Relaxed surfaces of Co2Se2ICl (Pmm2)

Miller indices refer to the conventional cell with roughly a = 3.5 Å, b = 4.7 Å, c = 8.4 Å. A slab's termination, or an adsorbate's site, needn't be the most stable one. Unless it was free, the lattice is the bulk crystal's, which may come from another functional.

A (001) slab (4 Cl, 8 Co, 4 I and 8 Se atoms, net moment 0.2 μB), relaxed in r2SCAN+rVV10 with the first 8 atoms held:
24
Lattice="4.6988 0 0 0 7.0072 0 0 0 27.5176" pbc="T T F"
Co 0 0 11.061
Co 0 3.504 11.061
Cl 0 1.752 12.571
Cl 0 5.255 12.571
I 2.349 0 14.947
I 2.349 3.504 14.947
Co 2.349 1.752 16.79
Co 2.349 5.255 16.79
I 2.349 3.504 7.115
I 2.349 7.006 7.115
Co 2.349 1.752 8.976
Co 2.349 5.255 8.983
Se 0 1.752 9.499
Se 0 5.255 9.5
Se 2.349 0.003 10.551
Se 2.349 3.501 10.551
Se 0 1.752 17.323
Se 0 5.255 17.323
Se 2.349 0 18.356
Se 2.349 3.504 18.356
Co 0 0 18.885
Co 0 3.504 18.885
Cl 0 1.752 20.386
Cl 0 5.255 20.386
